Relaxed structures: P-31m CaSb2O6(10-12) on Pmc21 InGaN2(010) [wurtzite (10-10)]

1 cell of CaSb2O6(10-12) on 3 of InGaN2(010), with [1-210] along [001]; the film is strained by +3.8% and −3.4% in the plane and −0.1% along its normal. The learned potential PET-MAD placed the film on the substrate, for up to three pairs of terminations. DFT then relaxed up to 6 Å on each side of the interface, with the rest of the substrate held and the rest of the film rigid, and the same atoms of each slab alone.

The interface (9 Ca, 24 Ga, 24 In, 48 N, 54 O and 18 Sb atoms), relaxed in r2SCAN+rVV10:
177
Lattice="0 5.4497 0 -10.0234 0 0 0 0 56" pbc="T T F"
N -10.022 3.218 7.118
N -6.681 3.218 7.118
N -3.34 3.218 7.118
In -6.683 5.247 7.344
In -3.342 5.247 7.344
In -0.001 5.247 7.344
Ga -8.351 2.714 7.957
Ga -5.01 2.714 7.957
Ga -1.669 2.714 7.957
N -8.354 0.776 8.159
N -5.013 0.776 8.159
N -1.672 0.776 8.159
N -8.353 3.503 9.81
N -5.012 3.503 9.81
N -1.671 3.503 9.81
Ga -8.353 5.433 9.982
Ga -5.011 5.433 9.982
Ga -1.67 5.433 9.982
N -6.682 0.567 10.834
N -3.341 0.567 10.834
N 0 0.567 10.834
In -6.682 2.741 10.879
In -3.341 2.741 10.879
In 0 2.741 10.879
In -6.682 5.449 12.916
In -3.341 5.449 12.916
In 0 5.449 12.916
N -6.682 3.278 12.982
N -3.341 3.278 12.982
N 0 3.278 12.982
Ga -8.353 2.717 13.891
Ga -5.012 2.717 13.891
Ga -1.671 2.717 13.891
N -8.353 0.774 13.989
N -5.012 0.774 13.989
N -1.671 0.774 13.989
N -8.353 3.499 15.667
N -5.012 3.499 15.667
N -1.671 3.499 15.667
Ga -8.353 5.442 15.766
Ga -5.012 5.442 15.766
Ga -1.671 5.442 15.766
N -6.682 0.553 16.675
N -3.341 0.553 16.675
N 0 0.553 16.675
In -6.682 2.724 16.741
In -3.341 2.724 16.741
In 0 2.724 16.741
N -6.682 3.278 18.83
N -3.341 3.278 18.83
N 0 3.278 18.83
In -6.682 5.449 18.764
In -3.341 5.449 18.764
In 0 5.449 18.764
Ga -8.353 2.717 19.739
Ga -5.012 2.717 19.739
Ga -1.671 2.717 19.739
N -8.353 0.774 19.838
N -5.012 0.774 19.838
N -1.671 0.774 19.838
N -8.353 3.499 21.516
N -5.012 3.499 21.516
N -1.671 3.499 21.516
Ga -8.353 5.442 21.614
Ga -5.012 5.442 21.614
Ga -1.671 5.442 21.614
N -6.682 0.553 22.523
N -3.341 0.553 22.523
N 0 0.553 22.523
In -6.682 2.724 22.589
In -3.341 2.724 22.589
In 0 2.724 22.589
In -3.368 0.015 24.615
In -9.984 5.442 24.615
In -6.7 5.438 24.593
N -10.002 3.27 24.673
N -6.682 3.276 24.692
N -3.36 3.295 24.672
Ga -1.684 2.725 25.545
N -1.66 0.792 25.59
Ga -8.344 2.696 25.602
Ga -5.002 2.739 25.617
N -8.313 0.749 25.741
N -5.068 0.801 25.664
N -1.636 3.532 27.289
Ga -5.07 0.038 27.427
Ga -1.614 0.018 27.36
N -8.36 3.44 27.403
N -4.998 3.554 27.395
Ga -8.365 5.384 27.53
N -3.378 0.625 28.081
N -10.007 0.459 28.292
In -0.083 2.545 28.337
In -6.632 2.732 28.429
N -6.641 0.581 28.613
In -3.23 3.142 28.621
Sb -3.312 0.651 30.045
O -1.755 1.854 29.951
O -7.359 3.822 30.143
O -4.402 2.252 30.231
O -2.349 4.472 30.267
Ca -0.322 0.106 30.612
Sb -6.678 0.22 30.744
O -8.379 1.273 30.759
O -4.834 5.068 30.931
O -9.733 3.552 31.62
Sb -7.873 2.899 31.854
O -6.258 1.818 32.015
Ca -4.302 3.191 32.386
O -1.125 1.212 32.486
O -7.186 4.659 32.491
O -2.175 3.943 33.066
Sb -0.508 2.921 33.339
O -8.664 2.237 33.551
O -3.603 0.887 33.759
Sb -1.75 0.209 34.045
O -0.061 4.632 34.299
O -5.027 3.979 34.582
Ca -8.022 0.189 34.681
O -1.123 1.913 34.933
O -6.053 1.251 35.181
Sb -4.383 0.223 35.48
O -2.541 4.966 35.688
O -7.466 3.66 35.972
Sb -5.622 2.953 36.179
O -3.953 1.924 36.48
O -8.856 1.245 36.773
Ca -1.917 2.949 36.922
O -5 4.655 37.071
O -9.906 3.975 37.365
Sb -8.236 2.948 37.664
O -6.394 2.241 37.872
O -1.295 0.936 38.156
Sb -9.475 0.228 38.364
O -7.806 4.649 38.665
O -2.685 3.97 38.958
Ca -5.77 0.224 39.107
O -8.852 1.93 39.256
O -3.735 1.251 39.55
Sb -2.066 0.223 39.849
O -0.223 4.966 40.057
O -5.148 3.66 40.341
Sb -3.305 2.953 40.548
O -1.636 1.924 40.849
O -6.538 1.245 41.142
Ca -9.623 2.949 41.291
O -2.682 4.655 41.44
O -7.588 3.975 41.734
Sb -5.919 2.948 42.033
O -4.076 2.241 42.241
O -9.001 0.936 42.525
Sb -7.158 0.228 42.732
O -5.489 4.649 43.034
O -0.368 3.97 43.327
Ca -3.491 0.257 43.539
O -6.515 1.916 43.618
O -1.439 1.28 43.944
Sb -9.782 0.242 44.204
O -7.942 4.974 44.419
O -2.848 3.691 44.806
Sb -1 2.982 44.94
O -9.366 1.916 45.246
O -4.206 1.286 45.62
Ca -7.253 2.923 45.621
O -0.396 4.712 45.803
O -5.261 4.038 46.236
Sb -3.605 2.995 46.54
O -1.705 2.353 46.699
O -6.737 0.945 46.781
Sb -4.865 0.299 47.256
O -8.163 3.666 47.498
O -3.173 4.692 47.562
Ca -1.129 0.375 47.687
O -4.117 1.915 48.108
Sb -7.688 5.329 48.133
O -9.221 0.685 48.792
O -5.89 5.177 48.882

The strained slab of P-31m CaSb2O6(10-12) alone (9 Ca, 54 O and 18 Sb atoms), relaxed in r2SCAN+rVV10:
81
Lattice="0 5.4497 0 -10.0234 0 0 0 0 33.6" pbc="T T F"
O -5.678 0.733 7.03
O -2.365 5.228 7.118
Sb -3.887 0.59 7.779
O -7.452 4.003 7.805
Ca -0.422 0.094 8.194
O -8.386 1.224 8.342
O -3.417 2.248 8.414
Sb -6.703 0.165 8.658
O -4.833 4.981 9.14
O -9.861 3.558 9.198
Sb -7.958 2.921 9.365
O -6.307 1.88 9.67
O -1.146 1.193 10.094
Ca -4.316 2.993 10.296
O -7.356 4.627 10.288
O -2.199 3.989 10.662
Sb -0.541 2.926 10.952
O -8.717 2.228 11.092
O -3.615 0.942 11.493
Sb -1.778 0.214 11.698
O -0.102 4.623 11.957
O -5.048 4.01 12.299
Ca -8.077 0.218 12.362
O -1.143 1.926 12.557
O -6.073 1.276 12.88
Sb -4.403 0.248 13.179
O -2.561 4.991 13.387
O -7.486 3.685 13.671
Sb -5.642 2.978 13.878
O -3.973 1.949 14.179
O -8.876 1.27 14.472
Ca -1.937 2.974 14.621
O -5.019 4.68 14.77
O -9.926 4 15.064
Sb -8.256 2.973 15.364
O -6.414 2.266 15.571
O -1.315 0.961 15.855
Sb -9.495 0.253 16.062
O -7.826 4.674 16.364
O -2.705 3.994 16.657
Ca -5.79 0.249 16.806
O -8.872 1.955 16.954
O -3.755 1.276 17.249
Sb -2.086 0.248 17.548
O -0.243 4.991 17.756
O -5.168 3.685 18.04
Sb -3.324 2.978 18.247
O -1.656 1.949 18.548
O -6.558 1.27 18.841
Ca -9.643 2.974 18.99
O -2.702 4.68 19.139
O -7.608 4 19.433
Sb -5.939 2.973 19.732
O -4.096 2.266 19.94
O -9.021 0.961 20.224
Sb -7.177 0.253 20.431
O -5.509 4.674 20.733
O -0.388 3.994 21.026
Ca -3.511 0.281 21.238
O -6.535 1.941 21.317
O -1.459 1.305 21.643
Sb -9.802 0.267 21.903
O -7.962 4.998 22.118
O -2.868 3.716 22.505
Sb -1.02 3.007 22.639
O -9.386 1.941 22.945
O -4.226 1.311 23.319
Ca -7.273 2.947 23.32
O -0.416 4.737 23.502
O -5.281 4.063 23.934
Sb -3.625 3.02 24.239
O -1.725 2.378 24.398
O -6.757 0.97 24.48
Sb -4.885 0.324 24.955
O -8.183 3.691 25.197
O -3.193 4.717 25.261
Ca -1.149 0.4 25.386
O -4.136 1.94 25.807
Sb -7.707 5.354 25.832
O -9.241 0.709 26.491
O -5.91 5.202 26.581

The interface (9 Ca, 24 Ga, 24 In, 48 N, 54 O and 18 Sb atoms), relaxed in r2SCAN+rVV10:
177
Lattice="0 5.4497 0 -10.0234 0 0 0 0 56" pbc="T T F"
N -8.353 3.511 6.824
N -5.012 3.511 6.824
N -1.671 3.511 6.824
Ga -8.356 5.277 7.19
Ga -5.015 5.277 7.19
Ga -1.673 5.277 7.19
N -6.685 0.595 7.773
N -3.344 0.595 7.773
N -0.003 0.595 7.773
In -6.681 2.744 7.772
In -3.34 2.744 7.772
In 0.001 2.744 7.772
N -6.684 3.261 9.935
N -3.343 3.261 9.935
N -0.002 3.261 9.935
In -6.685 5.421 9.925
In -3.344 5.421 9.925
In -0.003 5.421 9.925
Ga -8.354 2.728 10.837
Ga -5.013 2.728 10.837
Ga -1.671 2.728 10.837
N -8.355 0.78 10.948
N -5.014 0.78 10.948
N -1.673 0.78 10.948
N -8.353 3.499 12.626
N -5.012 3.499 12.626
N -1.671 3.499 12.626
Ga -8.353 5.442 12.725
Ga -5.012 5.442 12.725
Ga -1.671 5.442 12.725
N -6.682 0.553 13.634
N -3.341 0.553 13.634
N 0 0.553 13.634
In -6.682 2.724 13.7
In -3.341 2.724 13.7
In 0 2.724 13.7
In -6.682 5.449 15.724
In -3.341 5.449 15.724
In 0 5.449 15.724
N -6.682 3.278 15.79
N -3.341 3.278 15.79
N 0 3.278 15.79
Ga -8.353 2.717 16.698
Ga -5.012 2.717 16.698
Ga -1.671 2.717 16.698
N -8.353 0.774 16.797
N -5.012 0.774 16.797
N -1.671 0.774 16.797
N -8.353 3.499 18.475
N -5.012 3.499 18.475
N -1.671 3.499 18.475
Ga -8.353 5.442 18.574
Ga -5.012 5.442 18.574
Ga -1.671 5.442 18.574
N -6.682 0.553 19.482
N -3.341 0.553 19.482
N 0 0.553 19.482
In -6.682 2.724 19.548
In -3.341 2.724 19.548
In 0 2.724 19.548
N -6.682 3.278 21.638
N -3.341 3.278 21.638
N 0 3.278 21.638
In -6.682 5.449 21.572
In -3.341 5.449 21.572
In 0 5.449 21.572
Ga -8.353 2.717 22.547
Ga -5.012 2.717 22.547
Ga -1.671 2.717 22.547
N -8.353 0.774 22.646
N -5.012 0.774 22.646
N -1.671 0.774 22.646
N -8.374 3.494 24.329
N -4.996 3.49 24.34
N -1.657 3.497 24.349
Ga -1.673 0.002 24.432
Ga -8.36 5.438 24.404
Ga -5.015 5.439 24.404
N -9.992 0.548 25.271
N -3.384 0.548 25.277
N -6.69 0.56 25.314
In -6.697 2.724 25.347
In -3.308 2.697 25.416
In -0.003 2.695 25.452
In -3.412 0.025 27.406
In -6.652 0.052 27.398
In -0.033 5.449 27.376
N -6.677 3.348 27.48
N -9.972 3.328 27.567
N -3.361 3.365 27.586
N -1.714 0.95 27.89
Ga -5.023 2.621 28.099
N -8.364 0.889 28.39
Ga -1.656 2.677 28.367
N -5.037 0.825 28.494
Ga -8.309 2.826 28.456
O -0.329 4.976 29.868
Sb -8.46 0.115 30.232
O -8.023 3.665 30.162
O -1.903 2.163 30.425
Ca -4.899 0.493 30.858
O -6.968 0.932 30.936
O -2.909 4.797 31.02
Sb -1.261 0.396 31.321
O -9.499 1.131 31.633
O -4.341 2.505 31.866
Sb -2.468 3.145 32.087
O -0.822 4.166 32.423
O -5.7 4.752 32.746
Ca -8.76 2.995 32.774
O -1.944 1.391 32.898
O -6.749 2.1 33.406
Sb -5.064 3.091 33.646
O -3.222 3.802 33.807
O -8.168 5.08 34.06
Sb -6.327 0.349 34.295
O -4.629 1.363 34.569
O -9.579 2.027 34.865
Ca -2.6 0.346 35.016
O -5.674 4.122 35.225
O -0.594 4.75 35.466
Sb -8.947 0.328 35.765
O -7.105 1.035 35.973
O -2.006 2.34 36.257
Sb -0.163 3.048 36.464
O -8.518 4.077 36.765
O -3.397 4.756 37.059
Ca -6.482 3.052 37.207
O -9.564 1.346 37.356
O -4.447 2.025 37.65
Sb -2.777 3.053 37.95
O -0.934 3.759 38.157
O -5.859 5.065 38.441
Sb -4.016 0.323 38.648
O -2.347 1.352 38.95
O -7.25 2.031 39.243
Ca -0.311 0.327 39.392
O -3.393 4.071 39.541
O -8.3 4.75 39.835
Sb -6.63 0.328 40.134
O -4.787 1.035 40.342
O -9.713 2.34 40.626
Sb -7.869 3.048 40.833
O -6.2 4.077 41.134
O -1.079 4.756 41.427
Ca -4.164 3.052 41.576
O -7.246 1.346 41.725
O -2.129 2.025 42.019
Sb -0.46 3.053 42.319
O -8.64 3.759 42.526
O -3.542 5.065 42.81
Sb -1.698 0.323 43.017
O -0.03 1.352 43.319
O -4.932 2.031 43.612
Ca -8.055 0.294 43.824
O -1.056 4.085 43.903
O -6.003 4.72 44.229
Sb -4.323 0.308 44.489
O -2.483 1.027 44.704
O -7.413 2.309 45.091
Sb -5.564 3.019 45.225
O -3.907 4.084 45.531
Ca -1.794 3.078 45.906
O -8.771 4.714 45.905
O -4.96 1.289 46.088
O -9.825 1.962 46.52
Sb -8.169 3.005 46.825
O -6.269 3.647 46.984
O -1.278 5.056 47.066
Sb -9.429 0.252 47.541
O -7.737 1.308 47.847
O -2.704 2.334 47.783
Ca -5.693 0.176 47.972
Sb -2.228 0.672 48.418
O -8.681 4.085 48.393
O -3.762 5.316 49.077
O -0.431 0.823 49.167
